Relaxed surfaces of Zr5In4 (P4/mmm)

Miller indices refer to the conventional cell with roughly a = 9.4 Å, c = 4.5 Å. A slab's termination, or an adsorbate's site, needn't be the most stable one. Unless it was free, the lattice is the bulk crystal's, which may come from another functional.

A (301) slab (32 In and 40 Zr atoms, net moment 16.2 μB), relaxed in r2SCAN:
72
Lattice="9.625 0 0 0 16.1073 0 0 0 22.7837" pbc="T T F"
In 3.202 3.357 7.372
In 6.423 3.357 7.372
In 3.223 8.768 7.373
In 6.402 8.768 7.373
In 0 14.079 7.38
In 3.211 14.074 7.393
In 6.414 14.074 7.393
Zr 0 3.478 7.546
In 0 8.757 7.496
Zr 1.716 6.079 7.631
Zr 4.812 6.114 7.61
Zr 7.909 6.079 7.631
Zr 1.609 11.443 7.631
Zr 4.812 11.424 7.608
Zr 8.016 11.443 7.631
Zr 1.589 0.714 7.669
Zr 4.812 0.66 7.675
Zr 8.036 0.714 7.669
Zr 0 6.882 10.028
In 3.217 1.521 10.135
In 6.408 1.521 10.135
In 0 1.561 10.098
Zr 1.638 4.173 10.136
Zr 4.812 4.201 10.098
Zr 7.987 4.173 10.136
In 3.165 6.896 10.125
In 6.46 6.896 10.125
Zr 1.629 9.602 10.112
Zr 4.812 9.569 10.116
Zr 7.996 9.602 10.112
In 0 12.246 10.149
In 3.228 12.273 10.102
In 6.397 12.273 10.102
Zr 4.812 14.941 10.118
Zr 1.613 14.957 10.085
Zr 8.012 14.957 10.085
In 0 5.014 12.634
Zr 1.638 13.087 12.648
Zr 7.987 13.087 12.648
In 3.217 15.739 12.649
In 6.408 15.739 12.649
Zr 1.613 2.303 12.699
Zr 4.812 2.319 12.666
Zr 8.012 2.303 12.699
In 3.228 4.987 12.681
In 6.397 4.987 12.681
Zr 1.629 7.658 12.672
Zr 4.812 7.69 12.668
Zr 7.996 7.658 12.672
In 3.165 10.364 12.659
In 6.46 10.364 12.659
Zr 4.812 13.059 12.685
In 0 15.699 12.686
Zr 0 10.378 12.756
Zr 1.589 0.439 15.114
Zr 8.036 0.439 15.114
Zr 4.812 0.492 15.109
Zr 1.609 5.817 15.152
Zr 4.812 5.836 15.176
Zr 8.016 5.817 15.152
Zr 4.812 11.145 15.173
Zr 1.716 11.181 15.153
Zr 7.909 11.181 15.153
Zr 0 13.782 15.238
In 0 8.503 15.288
In 0 3.181 15.404
In 3.211 3.186 15.39
In 6.414 3.186 15.39
In 3.223 8.491 15.411
In 6.402 8.491 15.411
In 3.202 13.903 15.411
In 6.423 13.903 15.411

A (201) slab (32 In and 40 Zr atoms, net moment 14.8 μB), relaxed in r2SCAN with the first 30 atoms held:
72
Lattice="9.625 0 0 0 12.9142 0 0 0 27.3205" pbc="T T F"
Zr 1.635 5.524 11.223
Zr 4.812 5.515 11.231
Zr 7.99 5.524 11.223
In 0 8.101 11.806
In 3.222 8.142 11.769
In 6.403 8.142 11.769
Zr 1.623 10.763 12.313
Zr 4.812 10.763 12.313
Zr 8.002 10.763 12.313
In 0 0.51 12.82
In 3.222 0.469 12.857
In 6.403 0.469 12.857
Zr 1.635 3.087 13.403
Zr 4.812 3.096 13.395
Zr 7.99 3.087 13.403
Zr 0 5.741 13.917
In 3.167 5.741 13.917
In 6.458 5.741 13.917
Zr 1.635 8.395 14.431
Zr 4.812 8.386 14.439
Zr 7.99 8.395 14.431
In 0 10.971 15.014
In 3.222 11.012 14.978
In 6.403 11.012 14.978
Zr 1.623 0.719 15.522
Zr 4.812 0.719 15.522
Zr 8.002 0.719 15.522
In 0 3.38 16.029
In 3.222 3.339 16.065
In 6.403 3.339 16.065
In 3.19 0.278 7.569
In 6.435 0.278 7.569
Zr 0 0.356 7.741
Zr 1.676 2.795 8.118
Zr 7.949 2.795 8.118
Zr 4.812 2.772 8.158
In 3.244 5.414 8.355
In 6.381 5.414 8.355
In 0 5.369 8.507
Zr 1.618 7.919 9.197
Zr 4.812 7.925 9.2
Zr 8.007 7.919 9.197
In 3.199 10.543 9.391
In 6.426 10.543 9.391
In 0 10.527 9.456
Zr 1.632 0.223 10.229
Zr 4.812 0.225 10.222
Zr 7.993 0.223 10.229
Zr 0 2.882 10.637
In 3.147 2.887 10.748
In 6.478 2.887 10.748
Zr 1.635 5.964 16.569
Zr 4.812 5.994 16.598
Zr 7.99 5.964 16.569
Zr 0 8.588 17.107
In 3.153 8.652 17.07
In 6.472 8.652 17.07
Zr 1.605 11.299 17.606
Zr 4.812 11.282 17.628
Zr 8.02 11.299 17.606
In 0 1.05 18.369
In 3.218 1.026 18.367
In 6.407 1.026 18.367
Zr 1.621 3.659 18.652
Zr 4.812 3.684 18.652
Zr 8.004 3.659 18.652
In 0 6.269 19.289
In 3.21 6.282 19.404
In 6.415 6.282 19.404
Zr 1.633 8.92 19.586
Zr 4.812 8.874 19.616
Zr 7.992 8.92 19.586

A (211) slab (32 In and 40 Zr atoms, net moment 12.1 μB), relaxed in r2SCAN:
72
Lattice="10.5439 0 0 -3.5156 12.4265 0 0 0 26.2132" pbc="T T F"
In 5.887 1.664 7.54
In 1.145 5.736 7.501
In 7.092 9.882 7.517
Zr 3.516 3.684 7.691
Zr -1.094 7.839 7.708
Zr 4.767 11.987 7.758
In 4.043 6.633 8.338
In -0.574 10.758 8.368
Zr 8.704 2.531 8.471
Zr 6.282 4.514 8.637
Zr 1.693 8.625 8.62
Zr 0.518 0.367 8.678
In 1.077 3.28 9.412
In 2.27 11.559 9.408
In 6.998 7.43 9.468
Zr 3.456 1.24 9.577
Zr -1.173 5.459 9.647
Zr 4.665 9.573 9.553
In 8.772 0.053 10.61
Zr 6.413 2.01 10.602
In 4.108 4.149 10.635
Zr 1.721 6.2 10.588
In -0.593 8.339 10.607
Zr -2.931 10.377 10.592
Zr 4.686 7.055 11.501
Zr 0.027 11.188 11.537
In 1.186 0.813 11.636
Zr 9.418 2.89 11.573
Zr 6.996 4.987 11.574
In 2.348 9.106 11.581
In 4.081 1.636 12.615
Zr 1.748 3.699 12.602
In -0.648 5.776 12.626
Zr 7.632 7.894 12.586
In 5.267 9.893 12.629
Zr 2.919 11.992 12.575
Zr 9.38 0.436 13.638
In 7.031 2.536 13.584
Zr 4.667 4.534 13.627
In 2.403 6.652 13.588
Zr 0.007 8.729 13.611
In -2.326 10.793 13.599
In -0.593 3.322 14.632
Zr 5.303 7.441 14.639
Zr 2.881 9.538 14.64
In 0.569 11.615 14.577
Zr 1.728 1.24 14.676
Zr 7.613 5.373 14.713
Zr 4.686 2.051 15.622
In 2.348 4.09 15.606
Zr 0.034 6.229 15.626
In 8.191 8.279 15.578
Zr 5.886 10.419 15.612
In 3.527 12.375 15.603
Zr 2.928 6.97 16.566
Zr -1.701 11.188 16.636
Zr 7.634 2.855 16.66
In 5.301 4.998 16.745
In 10.029 0.869 16.805
In 0.678 9.148 16.801
Zr 1.237 12.061 17.535
Zr 0.062 3.803 17.593
Zr 6.017 7.915 17.576
Zr 3.595 9.898 17.742
In 2.329 1.671 17.845
In 8.256 5.796 17.875
Zr 7.532 0.441 18.455
Zr 2.849 4.589 18.505
Zr -1.761 8.745 18.522
In 5.207 2.547 18.697
In 0.61 6.693 18.713
In 6.411 10.765 18.673

A (001) slab (24 In and 30 Zr atoms, net moment 10.2 μB), relaxed in r2SCAN with the first 18 atoms held:
54
Lattice="9.625 0 0 0 9.625 0 0 0 25.7628" pbc="T T F"
Zr 0 0 11.805
In 3.167 0 11.805
In 6.458 0 11.805
In 0 3.167 11.805
In 3.222 3.222 11.805
In 6.403 3.222 11.805
In 3.222 6.403 11.805
In 6.403 6.403 11.805
In 0 6.458 11.805
Zr 1.635 1.635 13.958
Zr 4.812 1.623 13.958
Zr 7.99 1.635 13.958
Zr 1.623 4.812 13.958
Zr 4.812 4.812 13.958
Zr 8.002 4.812 13.958
Zr 1.635 7.99 13.958
Zr 4.812 8.002 13.958
Zr 7.99 7.99 13.958
In 3.15 3.15 7.521
In 6.475 3.15 7.521
In 3.15 6.475 7.521
In 6.475 6.475 7.521
Zr 0 0 7.589
In 3.198 0 7.587
In 6.427 0 7.587
In 0 3.198 7.587
In 0 6.427 7.587
Zr 4.812 4.812 9.491
Zr 4.812 1.631 9.631
Zr 1.631 4.812 9.631
Zr 7.994 4.812 9.631
Zr 4.812 7.994 9.631
Zr 1.623 1.623 9.659
Zr 8.002 1.623 9.659
Zr 1.623 8.002 9.659
Zr 8.002 8.002 9.659
Zr 0 0 16.089
In 3.155 0 16.096
In 6.47 0 16.096
In 0 3.155 16.096
In 3.232 3.232 16.099
In 6.393 3.232 16.099
In 3.232 6.393 16.099
In 6.393 6.393 16.099
In 0 6.47 16.096
Zr 1.629 1.629 18.133
Zr 7.996 1.629 18.133
Zr 1.629 7.996 18.133
Zr 7.996 7.996 18.133
Zr 4.812 1.62 18.161
Zr 1.62 4.812 18.161
Zr 4.812 4.812 18.208
Zr 8.005 4.812 18.161
Zr 4.812 8.005 18.161

A (101) slab (24 In and 30 Zr atoms, net moment 8.4 μB), relaxed in r2SCAN with the first 18 atoms held:
54
Lattice="9.625 0 0 0 10.5439 0 0 0 25.4966" pbc="T T F"
Zr 0 1.758 11.43
In 3.167 1.758 11.43
In 6.458 1.758 11.43
Zr 1.623 7.03 11.43
Zr 4.812 7.03 11.43
Zr 8.002 7.03 11.43
Zr 1.635 4.129 12.727
Zr 4.812 4.118 12.732
Zr 7.99 4.129 12.727
In 0 9.411 12.723
In 3.222 9.361 12.745
In 6.403 9.361 12.745
In 3.222 6.457 14.044
In 6.403 6.457 14.044
Zr 1.635 1.144 14.063
Zr 7.99 1.144 14.063
Zr 4.812 1.155 14.058
In 0 6.407 14.067
In 3.185 0.173 7.611
In 6.44 0.173 7.611
Zr 0 0.175 7.687
Zr 1.631 5.321 7.684
Zr 4.812 5.347 7.668
Zr 7.994 5.321 7.684
In 3.199 7.723 8.632
In 6.426 7.723 8.632
In 0 7.671 8.681
Zr 1.619 2.427 8.882
Zr 4.812 2.4 8.862
Zr 8.006 2.427 8.882
Zr 4.812 9.944 10.141
In 0 4.673 10.185
In 3.235 4.72 10.157
In 6.39 4.72 10.157
Zr 1.617 9.928 10.15
Zr 8.008 9.928 10.15
Zr 0 3.438 15.325
In 3.149 3.541 15.291
In 6.476 3.541 15.291
Zr 1.623 8.8 15.363
Zr 4.812 8.8 15.395
Zr 8.002 8.8 15.363
Zr 4.812 5.828 16.644
Zr 1.61 5.873 16.629
Zr 8.015 5.873 16.629
In 0 0.598 16.723
In 3.222 0.519 16.85
In 6.403 0.519 16.85
Zr 4.812 2.921 17.77
Zr 1.663 2.988 17.766
Zr 7.962 2.988 17.766
In 3.21 8.048 17.925
In 6.415 8.048 17.925
In 0 8.12 17.895

A (101) slab (24 In and 30 Zr atoms, net moment 8.1 μB), relaxed in r2SCAN:
54
Lattice="9.625 0 0 0 10.5439 0 0 0 25.4909" pbc="T T F"
In 3.151 4.815 7.569
In 6.474 4.815 7.569
In 0 4.897 7.643
Zr 4.812 9.87 7.715
Zr 1.613 10.002 7.751
Zr 8.012 10.002 7.751
In 3.205 1.807 8.641
In 6.42 1.807 8.641
Zr 0 1.825 8.734
Zr 4.812 6.989 8.808
Zr 1.615 7.129 8.842
Zr 8.01 7.129 8.842
Zr 1.648 4.093 10.134
Zr 4.812 4.092 10.108
Zr 7.977 4.093 10.134
In 3.238 9.338 10.197
In 6.387 9.338 10.197
In 0 9.449 10.181
Zr 1.649 1.173 11.403
Zr 4.812 1.169 11.394
Zr 7.976 1.173 11.403
In 0 6.388 11.474
In 3.214 6.443 11.451
In 6.411 6.443 11.451
Zr 0 3.516 12.745
In 3.184 3.516 12.745
In 6.441 3.516 12.745
Zr 1.616 8.788 12.745
Zr 4.812 8.788 12.745
Zr 8.009 8.788 12.745
In 0 0.643 14.017
In 3.214 0.588 14.04
In 6.411 0.588 14.04
Zr 1.649 5.858 14.088
Zr 4.812 5.862 14.097
Zr 7.976 5.858 14.088
In 0 8.126 15.31
In 3.238 8.237 15.294
In 6.387 8.237 15.294
Zr 1.648 2.938 15.357
Zr 4.812 2.939 15.382
Zr 7.977 2.938 15.357
Zr 1.615 10.446 16.649
Zr 8.01 10.446 16.649
Zr 4.812 0.042 16.683
Zr 0 5.206 16.757
In 3.205 5.224 16.85
In 6.42 5.224 16.85
Zr 1.613 7.573 17.74
Zr 8.012 7.573 17.74
In 0 2.134 17.848
Zr 4.812 7.705 17.776
In 3.151 2.216 17.922
In 6.474 2.216 17.922
